Relaxed point defects in Ba2NiIrO6 (P3m1)

Each is one defect in a periodic cell, named by the atoms that it adds and removes. Nearby atoms may have rearranged, and its site needn't be the most stable one. Unless it was free, the lattice is the bulk crystal's, which may come from another functional.

One O vacancy (Ba48Ir24Ni24O143, net moment 17.5 μB), relaxed in r2SCAN+U:
239
Lattice="-8.6029 -4.9669 0 8.6029 -4.9669 0 0 0 38.0241" pbc="T T T"
O -1.105 -7.508 0.044
O -4.318 -7.409 0.036
O 0.214 -5.223 0.044
O 5.776 -5.157 0.041
O -1.478 -2.49 0.036
O 1.619 -2.424 0.041
O -5.675 -5.019 0.057
O -4.226 -2.51 0.057
Ni -5.648 -6.626 1.277
Ni -2.821 -1.729 1.277
Ni -0.012 -6.616 1.376
Ba 0.092 -3.363 2.05
Ba 5.826 -3.365 2.05
Ba -5.572 -3.406 2.258
O 0.194 -8.387 2.42
O 1.625 -5.908 2.42
O -4.158 -5.84 2.506
O 4.394 -5.84 2.547
O -2.757 -3.413 2.506
O 2.969 -3.433 2.473
O -1.278 -0.855 2.473
O 1.519 -0.885 2.547
O -1.374 -5.83 2.557
Ir -8.508 -5.008 3.504
Ir 2.951 -5.028 3.504
Ir -2.787 -5.013 3.551
O -1.206 -9.209 4.845
O 1.637 -4.284 4.845
Ba 0.059 -6.657 4.87
O 2.923 -6.479 4.92
O -7.265 -4.259 4.92
O -4.093 -4.259 4.876
O 4.174 -4.264 4.923
Ba -2.795 -1.669 4.859
Ba 2.916 -1.712 4.859
O 0.045 -1.483 4.923
O -2.82 -6.463 4.958
O -1.549 -4.26 4.958
Ir -8.581 -4.967 6.259
Ir -2.853 -4.976 6.292
Ir 2.879 -4.986 6.259
O -0.009 -8.318 7.31
O -4.27 -5.76 7.336
O 1.464 -5.767 7.31
O 7.205 -5.75 7.314
O -2.883 -3.356 7.336
O 2.847 -3.365 7.314
O -1.49 -5.762 7.395
O 4.251 -5.756 7.37
O 1.375 -0.804 7.37
Ba -5.722 -3.319 7.605
Ba 0.009 -3.314 7.609
Ba 5.742 -3.318 7.609
Ni 0.011 -6.629 8.385
Ni -2.856 -1.654 8.382
Ni 2.872 -1.667 8.382
O -1.291 -7.395 9.832
O 1.335 -7.393 9.814
O -5.718 -5.119 9.83
O 0.024 -5.118 9.832
O 5.757 -5.115 9.831
Ba -2.851 -4.977 9.807
Ba 2.885 -4.976 9.796
O -4.161 -2.422 9.83
O -1.534 -2.422 9.815
O 1.573 -2.428 9.831
O 4.198 -2.427 9.815
Ba 0.017 -0.011 9.796
Ir 0.027 -6.638 11.052
Ir -2.842 -1.669 11.051
Ir 2.892 -1.671 11.051
O 0.032 -8.247 12.119
O -4.314 -5.838 12.118
O -1.36 -5.837 12.128
O 1.423 -5.838 12.119
O 4.375 -5.836 12.128
Ba -5.709 -3.327 12.064
O -2.837 -3.279 12.118
Ba 0.027 -3.327 12.065
O 2.898 -3.28 12.119
Ba 5.762 -3.327 12.065
O -1.446 -0.87 12.119
O 1.506 -0.871 12.128
Ni -2.838 -4.984 13.313
Ni 2.897 -4.984 13.312
Ni 0.03 -0.017 13.312
O -2.839 -6.69 14.47
O 2.897 -6.69 14.469
O -7.096 -4.131 14.469
O -4.316 -4.131 14.462
O -1.361 -4.13 14.47
O 1.419 -4.131 14.462
O 4.375 -4.13 14.47
O 7.155 -4.13 14.462
O 0.029 -1.723 14.47
Ba 0.032 -6.641 14.574
Ba -2.836 -1.674 14.573
Ba 2.899 -1.674 14.573
Ir -5.702 -3.33 15.551
Ir 0.033 -3.33 15.551
Ir 5.768 -3.33 15.551
O -1.521 -7.543 16.763
O 1.594 -7.543 16.77
Ba -2.831 -4.988 16.845
Ba 2.905 -4.988 16.845
O -5.698 -4.845 16.763
O 0.037 -4.845 16.763
O 5.772 -4.845 16.763
O -4.388 -2.576 16.763
O -1.274 -2.576 16.77
O 1.347 -2.576 16.763
O 4.461 -2.576 16.77
Ba 0.037 -0.021 16.845
Ni -5.693 -3.336 18.227
Ni 0.042 -3.336 18.227
Ni 5.777 -3.336 18.227
Ba 0.043 -6.647 19.061
Ba -2.825 -1.68 19.062
Ba 2.911 -1.68 19.062
O -2.822 -6.575 19.257
O 2.914 -6.575 19.257
O -7.187 -4.203 19.257
O -4.192 -4.203 19.252
O -1.452 -4.203 19.257
O 1.544 -4.203 19.252
O 4.283 -4.203 19.257
O 7.279 -4.203 19.252
O 0.046 -1.608 19.257
Ir -2.823 -4.993 20.37
Ir 2.913 -4.993 20.37
Ir 0.045 -0.026 20.37
O 0.043 -8.376 21.473
O -4.195 -5.784 21.473
O -1.453 -5.784 21.478
O 1.54 -5.784 21.473
O 4.283 -5.784 21.478
O -2.824 -3.409 21.473
O 2.911 -3.409 21.473
O -1.328 -0.817 21.473
O 1.415 -0.817 21.478
Ba -5.688 -3.338 21.722
Ba 0.047 -3.338 21.723
Ba 5.782 -3.338 21.723
Ni 0.048 -6.65 22.522
Ni -2.82 -1.683 22.522
Ni 2.915 -1.683 22.522
Ba -2.815 -4.997 23.92
Ba 2.92 -4.997 23.921
Ba 0.052 -0.03 23.921
O -1.258 -7.409 23.968
O 1.362 -7.409 23.963
O -5.682 -5.141 23.969
O 0.052 -5.14 23.968
O 5.789 -5.14 23.969
O -4.124 -2.442 23.969
O -1.504 -2.442 23.963
O 1.611 -2.443 23.969
O 4.231 -2.443 23.963
Ir 0.055 -6.654 25.191
Ir -2.811 -1.688 25.192
Ir 2.924 -1.688 25.192
Ba -5.678 -3.344 26.192
Ba 0.057 -3.344 26.197
Ba 5.792 -3.344 26.197
O 0.057 -8.262 26.26
O -4.286 -5.854 26.26
O -1.333 -5.853 26.265
O 1.448 -5.852 26.26
O 4.403 -5.853 26.264
O -2.808 -3.295 26.26
O 2.927 -3.295 26.262
O -1.418 -0.887 26.262
O 1.535 -0.887 26.264
Ni -2.807 -5.002 27.445
Ni 2.927 -5.001 27.446
Ni 0.059 -0.035 27.446
O -2.807 -6.71 28.607
O 2.928 -6.708 28.598
O 4.409 -4.153 28.61
O 7.188 -4.15 28.607
O -7.065 -4.148 28.598
O -4.284 -4.149 28.597
O -1.327 -4.148 28.607
O 1.453 -4.15 28.607
O 0.065 -1.742 28.61
Ba 0.06 -6.657 28.71
Ba -2.804 -1.69 28.712
Ba 2.929 -1.693 28.712
Ir -5.674 -3.347 29.678
Ir 0.064 -3.348 29.692
Ir 5.799 -3.348 29.692
O -1.494 -7.558 30.906
O 1.618 -7.557 30.894
O -5.675 -4.86 30.892
O 0.063 -4.861 30.906
O 5.804 -4.859 30.911
O -4.364 -2.59 30.892
O -1.245 -2.591 30.903
O 1.374 -2.597 30.911
O 4.489 -2.593 30.903
Ba -8.538 -5.003 30.983
Ba -2.809 -5.001 30.973
Ba 2.931 -5.005 30.983
Ni -5.678 -3.345 32.345
Ni -2.806 -8.312 32.368
Ni 0.06 -3.347 32.368
Ba 0.067 -6.661 33.204
Ba -2.796 -1.68 33.226
Ba 2.925 -1.705 33.226
O -1.305 -9.142 33.435
O -2.815 -6.577 33.375
O 2.926 -6.589 33.384
O -7.169 -4.206 33.384
O -4.185 -4.206 33.385
O -1.447 -4.207 33.375
O 1.529 -4.233 33.435
O 4.276 -4.209 33.376
O 0.048 -1.599 33.376
Ir -8.529 -5 34.516
Ir -2.812 -4.999 34.487
Ir 2.934 -5.015 34.516
O -4.181 -5.794 35.597
O -1.441 -5.791 35.591
O 4.328 -5.801 35.588
O -2.808 -3.416 35.597
O 2.941 -3.428 35.616
O -1.296 -0.833 35.616
O 1.452 -0.848 35.588
O 0.133 -8.393 35.667
O 1.599 -5.852 35.667
Ba -5.616 -3.38 35.744
Ba 0.075 -3.353 35.863
Ba 5.809 -3.355 35.863
Ni -0.026 -6.608 36.689
Ni -5.66 -6.624 36.776
Ni -2.829 -1.72 36.776
Ba -2.83 -4.989 37.979
Ba 3.007 -4.908 37.977
Ba 0.019 -0.15 37.977
